Relaxed structures from a DFT study of these cases:
- a 2-atom Cu cluster on fluorinated α-Al2O3(0001), with 15.3 bridging F per nm²
- a single Cu adatom on fluorinated α-Al2O3(0001), with 15.3 bridging F per nm²
- a 3-atom Cu cluster on fluorinated α-Al2O3(0001), with 15.3 bridging F per nm²
- a 4-atom Cu cluster on fluorinated α-Al2O3(0001), with 15.3 bridging F per nm²
- a 5-atom Cu cluster on fluorinated α-Al2O3(0001), with 15.3 bridging F per nm²
- a 6-atom Cu cluster on fluorinated α-Al2O3(0001), with 15.3 bridging F per nm²

They can include metastable forms and reference structures, such as a clean host or a free molecule. Learned potentials proposed many of the starting structures, and made any amorphous part.

A slab (Al42Cu6F42O42), relaxed in PBEsol with the first 28 atoms held:
132
Lattice="12.5758 0 0 -6.2879 10.891 0 0 0 24.8" pbc="T T F"
F 10.911 0.64 2
F 1.388 1.123 2
F 3.873 1.349 2
F 6.419 2.195 2
F 9.472 2.679 2
F -0.618 2.905 2
F 1.928 3.751 2
F 4.981 4.235 2
F 7.466 4.461 2
F -2.564 5.307 2
F 0.489 5.791 2
F 2.975 6.017 2
F 5.521 6.863 2
F -4.002 7.347 2
F -1.516 7.573 2
F 1.03 8.419 2
F 4.082 8.903 2
F 6.568 9.129 2
F -3.462 9.975 2
F -0.409 10.458 2
F 2.077 10.684 2
Al 5.39 1.037 2.824
Al 0.899 2.593 2.824
Al 8.984 4.149 2.824
Al 4.492 5.705 2.824
Al 0.001 7.261 2.824
Al -4.49 8.817 2.824
Al 3.594 10.373 2.824
Al 2.696 0.519 3.168
Al 10.78 2.075 3.167
Al 6.289 3.631 3.167
Al 1.797 5.186 3.168
Al -2.694 6.742 3.168
Al 5.391 8.298 3.167
Al 0.899 9.854 3.167
O 4.281 0.077 4.08
O 6.777 0.556 4.079
O 9.605 0.923 4.079
O -0.211 1.633 4.079
O 2.286 2.112 4.079
O 5.114 2.479 4.079
O 7.874 3.189 4.079
O 10.37 3.668 4.079
O 0.623 4.034 4.08
O 3.382 4.745 4.079
O 5.878 5.224 4.08
O 8.707 5.59 4.08
O -1.109 6.301 4.079
O 1.387 6.78 4.079
O 4.216 7.146 4.079
O 6.975 7.857 4.079
O -3.104 8.335 4.08
O -0.275 8.702 4.08
O 2.484 9.412 4.079
O 4.981 9.892 4.079
O -4.767 10.258 4.079
Al 0.001 0 4.902
Al 8.085 1.556 4.902
Al 3.594 3.112 4.903
Al -0.898 4.668 4.905
Al 7.188 6.224 4.905
Al 2.696 7.779 4.902
Al -1.795 9.335 4.905
Al 5.39 1.037 5.439
Al 0.899 2.594 5.439
Al 8.983 4.15 5.439
Al 4.493 5.705 5.439
Al 0 7.26 5.439
Al -4.49 8.816 5.439
Al 3.594 10.372 5.438
O 8.361 0.113 6.264
O 11.189 0.483 6.264
O 1.113 0.96 6.264
O 3.868 1.669 6.264
O 6.698 2.039 6.264
O 9.198 2.515 6.264
O -0.622 3.224 6.265
O 2.207 3.596 6.264
O 4.706 4.071 6.264
O 7.46 4.779 6.263
O -2.284 5.15 6.263
O 0.217 5.626 6.263
O 2.971 6.337 6.264
O 5.799 6.707 6.265
O 8.299 7.182 6.263
O -1.521 7.893 6.264
O 1.309 8.263 6.264
O 3.808 8.739 6.264
O 6.563 9.448 6.264
O -3.183 9.82 6.264
O -0.683 10.295 6.265
Al 2.696 0.519 7.191
Al 10.781 2.074 7.188
Al 6.289 3.631 7.191
Al 1.798 5.186 7.191
Al -2.694 6.742 7.193
Al 5.39 8.298 7.188
Al 0.899 9.854 7.188
Al 0.002 0 7.504
Al 8.085 1.557 7.504
Al 3.594 3.112 7.505
Al -0.897 4.67 7.51
Al 7.189 6.222 7.51
Al 2.695 7.779 7.504
Al -1.797 9.335 7.51
F 8.706 5.901 8.345
F -1.377 6.144 8.345
F -2.834 8.181 8.345
F 7.057 0.4 8.352
F 9.601 1.241 8.351
F -0.485 1.469 8.352
F 2.562 1.957 8.35
F 5.11 2.796 8.35
F 7.599 3.025 8.351
F -1.93 3.511 8.35
F 0.621 4.352 8.351
F 3.11 4.582 8.35
F 6.154 5.067 8.351
F 1.666 6.623 8.351
F 4.211 7.466 8.352
F 6.701 7.696 8.35
F -0.277 9.02 8.351
F 2.21 9.249 8.352
F 5.259 9.736 8.352
F -4.771 10.577 8.351
F -2.281 10.808 8.351
Cu -2.097 4.16 11.762
Cu 8.885 5.811 11.782
Cu -1.394 6.343 11.782
Cu 7.346 7.512 11.764
Cu -3.003 8.066 11.783
Cu -0.761 8.549 11.765

A slab (Al42Cu6F42O42), relaxed in rev-vdW-DF2 with the first 28 atoms held:
132
Lattice="12.5758 0 0 -6.2879 10.891 0 0 0 24.8" pbc="T T F"
F 10.911 0.64 2
F 1.388 1.123 2
F 3.873 1.349 2
F 6.419 2.195 2
F 9.472 2.679 2
F -0.618 2.905 2
F 1.928 3.751 2
F 4.981 4.235 2
F 7.466 4.461 2
F -2.564 5.307 2
F 0.489 5.791 2
F 2.975 6.017 2
F 5.521 6.863 2
F -4.002 7.347 2
F -1.516 7.573 2
F 1.03 8.419 2
F 4.082 8.903 2
F 6.568 9.129 2
F -3.462 9.975 2
F -0.409 10.458 2
F 2.077 10.684 2
Al 5.39 1.037 2.824
Al 0.899 2.593 2.824
Al 8.984 4.149 2.824
Al 4.492 5.705 2.824
Al 0.001 7.261 2.824
Al -4.49 8.817 2.824
Al 3.594 10.373 2.824
Al 2.696 0.519 3.177
Al 10.78 2.075 3.176
Al 6.289 3.631 3.176
Al 1.797 5.186 3.176
Al -2.694 6.742 3.176
Al 5.391 8.298 3.176
Al 0.899 9.854 3.176
O 4.28 0.076 4.09
O 6.779 0.556 4.09
O 9.605 0.924 4.09
O -0.212 1.632 4.09
O 2.287 2.112 4.09
O 5.114 2.48 4.09
O 7.873 3.187 4.09
O 10.371 3.667 4.089
O 0.622 4.036 4.09
O 3.381 4.744 4.09
O 5.88 5.224 4.09
O 8.706 5.591 4.089
O -1.109 6.3 4.089
O 1.389 6.779 4.09
O 4.215 7.148 4.09
O 6.974 7.856 4.089
O -3.103 8.336 4.089
O -0.275 8.704 4.09
O 2.483 9.412 4.09
O 4.982 9.892 4.09
O -4.768 10.26 4.09
Al 0.001 0.001 4.918
Al 8.085 1.556 4.918
Al 3.594 3.112 4.919
Al -0.898 4.668 4.918
Al 7.187 6.224 4.918
Al 2.696 7.779 4.918
Al -1.795 9.335 4.918
Al 5.39 1.038 5.457
Al 0.899 2.594 5.457
Al 8.983 4.149 5.456
Al 4.492 5.705 5.457
Al 0.001 7.26 5.457
Al -4.49 8.817 5.457
Al 3.594 10.372 5.456
O 8.361 0.112 6.287
O 11.188 0.484 6.287
O 1.113 0.961 6.288
O 3.869 1.668 6.287
O 6.697 2.041 6.287
O 9.198 2.515 6.286
O -0.623 3.223 6.287
O 2.206 3.596 6.287
O 4.707 4.071 6.287
O 7.46 4.778 6.285
O -2.284 5.151 6.283
O 0.218 5.627 6.285
O 2.97 6.335 6.287
O 5.798 6.707 6.287
O 8.299 7.183 6.282
O -1.521 7.893 6.283
O 1.309 8.264 6.286
O 3.809 8.74 6.287
O 6.562 9.448 6.285
O -3.184 9.822 6.285
O -0.682 10.296 6.286
Al 2.696 0.519 7.217
Al 10.78 2.074 7.212
Al 6.289 3.631 7.217
Al 1.797 5.186 7.217
Al -2.694 6.742 7.211
Al 5.39 8.298 7.212
Al 0.899 9.854 7.212
Al 0.002 0 7.537
Al 8.084 1.557 7.537
Al 3.594 3.112 7.537
Al -0.898 4.67 7.538
Al 7.189 6.223 7.538
Al 2.695 7.779 7.537
Al -1.798 9.334 7.538
F 7.044 0.403 8.383
F 9.603 1.228 8.381
F -0.475 1.479 8.382
F 2.55 1.961 8.381
F 5.112 2.784 8.381
F 7.612 3.036 8.381
F -1.945 3.517 8.375
F 0.62 4.339 8.381
F 3.119 4.591 8.381
F 6.144 5.074 8.382
F 8.711 5.885 8.368
F -1.367 6.156 8.368
F 1.652 6.629 8.381
F 4.214 7.453 8.383
F 6.713 7.706 8.376
F -2.849 8.184 8.369
F -0.275 9.004 8.375
F 2.221 9.258 8.381
F 5.245 9.741 8.381
F -4.769 10.564 8.383
F -2.27 10.814 8.381
Cu -2.109 4.115 11.632
Cu 8.861 5.804 11.636
Cu -1.377 6.326 11.636
Cu 7.312 7.543 11.633
Cu -2.999 8.089 11.636
Cu -0.718 8.561 11.633

A slab (Al42Cu6F42O42), relaxed in PBEsol with the first 28 atoms held:
132
Lattice="12.5758 0 0 -6.2879 10.891 0 0 0 24.8" pbc="T T F"
F 10.911 0.64 2
F 1.388 1.123 2
F 3.873 1.349 2
F 6.419 2.195 2
F 9.472 2.679 2
F -0.618 2.905 2
F 1.928 3.751 2
F 4.981 4.235 2
F 7.466 4.461 2
F -2.564 5.307 2
F 0.489 5.791 2
F 2.975 6.017 2
F 5.521 6.863 2
F -4.002 7.347 2
F -1.516 7.573 2
F 1.03 8.419 2
F 4.082 8.903 2
F 6.568 9.129 2
F -3.462 9.975 2
F -0.409 10.458 2
F 2.077 10.684 2
Al 5.39 1.037 2.824
Al 0.899 2.593 2.824
Al 8.984 4.149 2.824
Al 4.492 5.705 2.824
Al 0.001 7.261 2.824
Al -4.49 8.817 2.824
Al 3.594 10.373 2.824
Al 2.696 0.519 3.167
Al 10.78 2.075 3.168
Al 6.289 3.631 3.168
Al 1.797 5.185 3.167
Al -2.694 6.742 3.167
Al 5.391 8.298 3.167
Al 0.899 9.854 3.168
O 4.281 0.077 4.079
O 6.777 0.556 4.079
O 9.605 0.922 4.079
O -0.211 1.634 4.079
O 2.285 2.112 4.079
O 5.114 2.479 4.079
O 7.873 3.189 4.079
O 10.37 3.668 4.079
O 0.622 4.035 4.079
O 3.381 4.746 4.081
O 5.878 5.225 4.081
O 8.708 5.591 4.079
O -1.109 6.3 4.078
O 1.388 6.778 4.081
O 4.215 7.147 4.081
O 6.975 7.856 4.08
O -3.103 8.335 4.079
O -0.275 8.702 4.079
O 2.485 9.412 4.083
O 4.979 9.89 4.082
O -4.767 10.258 4.078
Al 0.002 0.002 4.902
Al 8.085 1.556 4.904
Al 3.593 3.111 4.904
Al -0.898 4.668 4.904
Al 7.189 6.223 4.906
Al 2.695 7.778 4.902
Al -1.795 9.336 4.904
Al 5.39 1.038 5.439
Al 0.898 2.594 5.439
Al 8.983 4.149 5.439
Al 4.491 5.703 5.439
Al -0.002 7.26 5.439
Al -4.486 8.816 5.436
Al 3.594 10.373 5.441
O 8.36 0.113 6.265
O 11.19 0.483 6.264
O 1.113 0.962 6.264
O 3.868 1.669 6.263
O 6.699 2.039 6.262
O 9.197 2.515 6.263
O -0.624 3.225 6.264
O 2.206 3.595 6.264
O 4.705 4.07 6.262
O 7.461 4.782 6.263
O -2.284 5.152 6.263
O 0.215 5.627 6.264
O 2.972 6.338 6.272
O 5.795 6.708 6.268
O 8.296 7.183 6.264
O -1.522 7.893 6.263
O 1.307 8.265 6.262
O 3.809 8.734 6.279
O 6.568 9.454 6.257
O -3.182 9.819 6.263
O -0.685 10.296 6.263
Al 2.696 0.519 7.19
Al 10.779 2.076 7.191
Al 6.288 3.629 7.189
Al 1.794 5.182 7.192
Al -2.695 6.742 7.192
Al 5.404 8.307 7.171
Al 0.895 9.859 7.192
Al 0.002 0.005 7.507
Al 8.085 1.558 7.508
Al 3.595 3.11 7.508
Al -0.9 4.668 7.508
Al 7.189 6.221 7.515
Al 2.677 7.781 7.505
Al -1.797 9.335 7.508
F 7.051 0.403 8.349
F 9.602 1.24 8.349
F 2.56 1.956 8.349
F 5.111 2.791 8.346
F 7.601 3.03 8.347
F -1.932 3.512 8.349
F 0.617 4.348 8.35
F 3.106 4.582 8.349
F 6.147 5.065 8.343
F 8.707 5.906 8.348
F -1.381 6.141 8.348
F 1.653 6.623 8.347
F 6.699 7.706 8.337
F -2.83 8.18 8.348
F -0.279 9.02 8.348
F 2.209 9.253 8.349
F 5.252 9.734 8.337
F -4.772 10.576 8.348
F -2.282 10.807 8.349
F -0.485 1.473 8.351
F 4.203 7.464 8.392
Cu 4.409 7.277 10.623
Cu 5.629 5.463 11.636
Cu 3.218 5.515 11.668
Cu 6.47 7.627 11.822
Cu 4.649 9.2 11.982
Cu 4.386 7.089 12.901

A slab (Al42Cu6F42O42), relaxed in rev-vdW-DF2 with the first 28 atoms held:
132
Lattice="12.5758 0 0 -6.2879 10.891 0 0 0 24.8" pbc="T T F"
F 10.911 0.64 2
F 1.388 1.123 2
F 3.873 1.349 2
F 6.419 2.195 2
F 9.472 2.679 2
F -0.618 2.905 2
F 1.928 3.751 2
F 4.981 4.235 2
F 7.466 4.461 2
F -2.564 5.307 2
F 0.489 5.791 2
F 2.975 6.017 2
F 5.521 6.863 2
F -4.002 7.347 2
F -1.516 7.573 2
F 1.03 8.419 2
F 4.082 8.903 2
F 6.568 9.129 2
F -3.462 9.975 2
F -0.409 10.458 2
F 2.077 10.684 2
Al 5.39 1.037 2.824
Al 0.899 2.593 2.824
Al 8.984 4.149 2.824
Al 4.492 5.705 2.824
Al 0.001 7.261 2.824
Al -4.49 8.817 2.824
Al 3.594 10.373 2.824
Al 2.696 0.519 3.176
Al 10.78 2.075 3.177
Al 6.289 3.63 3.176
Al 1.797 5.185 3.176
Al -2.694 6.742 3.176
Al 5.391 8.298 3.175
Al 0.899 9.854 3.177
O 4.28 0.076 4.09
O 6.778 0.555 4.09
O 9.605 0.924 4.09
O -0.212 1.632 4.09
O 2.286 2.112 4.09
O 5.113 2.48 4.09
O 7.872 3.188 4.09
O 10.371 3.667 4.09
O 0.622 4.036 4.09
O 3.38 4.745 4.09
O 5.879 5.224 4.09
O 8.707 5.592 4.089
O -1.11 6.3 4.09
O 1.388 6.778 4.09
O 4.215 7.148 4.09
O 6.975 7.855 4.09
O -3.102 8.335 4.09
O -0.276 8.703 4.09
O 2.484 9.411 4.092
O 4.981 9.89 4.092
O -4.766 10.26 4.088
Al 0.002 0.001 4.917
Al 8.085 1.557 4.919
Al 3.593 3.111 4.919
Al -0.898 4.667 4.919
Al 7.188 6.223 4.919
Al 2.694 7.778 4.913
Al -1.795 9.336 4.92
Al 5.389 1.038 5.457
Al 0.898 2.594 5.458
Al 8.984 4.15 5.458
Al 4.492 5.703 5.456
Al -0.002 7.26 5.457
Al -4.486 8.816 5.454
Al 3.593 10.374 5.459
O 8.359 0.112 6.287
O 11.189 0.485 6.286
O 1.114 0.961 6.287
O 3.867 1.667 6.286
O 6.698 2.041 6.285
O 9.198 2.516 6.286
O -0.624 3.224 6.287
O 2.206 3.596 6.285
O 4.706 4.07 6.283
O 7.46 4.781 6.284
O -2.285 5.153 6.285
O 0.216 5.627 6.285
O 2.971 6.337 6.29
O 5.795 6.71 6.285
O 8.299 7.183 6.285
O -1.522 7.892 6.286
O 1.306 8.266 6.283
O 3.81 8.735 6.293
O 6.567 9.452 6.277
O -3.183 9.821 6.286
O -0.683 10.296 6.286
Al 2.695 0.518 7.217
Al 10.779 2.076 7.218
Al 6.287 3.63 7.213
Al 1.795 5.184 7.215
Al -2.694 6.742 7.218
Al 5.403 8.306 7.19
Al 0.896 9.859 7.218
Al 0.001 0.004 7.538
Al 8.085 1.558 7.54
Al 3.594 3.11 7.538
Al -0.899 4.668 7.54
Al 7.189 6.222 7.543
Al 2.678 7.782 7.529
Al -1.797 9.335 7.54
F 7.04 0.407 8.38
F 9.604 1.227 8.38
F -0.476 1.479 8.383
F 2.548 1.961 8.38
F 5.113 2.781 8.378
F 7.609 3.039 8.377
F -1.942 3.517 8.38
F 0.621 4.338 8.38
F 3.119 4.593 8.376
F 6.131 5.074 8.367
F 8.707 5.893 8.378
F -1.371 6.149 8.378
F 1.647 6.629 8.376
F 4.208 7.443 8.401
F 6.707 7.714 8.363
F -2.842 8.185 8.379
F -0.276 9.007 8.378
F 2.223 9.26 8.377
F 5.239 9.735 8.365
F -4.771 10.56 8.378
F -2.272 10.815 8.38
Cu 4.432 7.189 10.648
Cu 5.708 5.352 11.634
Cu 3.251 5.396 11.713
Cu 6.559 7.547 11.796
Cu 4.704 9.152 11.99
Cu 4.455 7.007 12.942
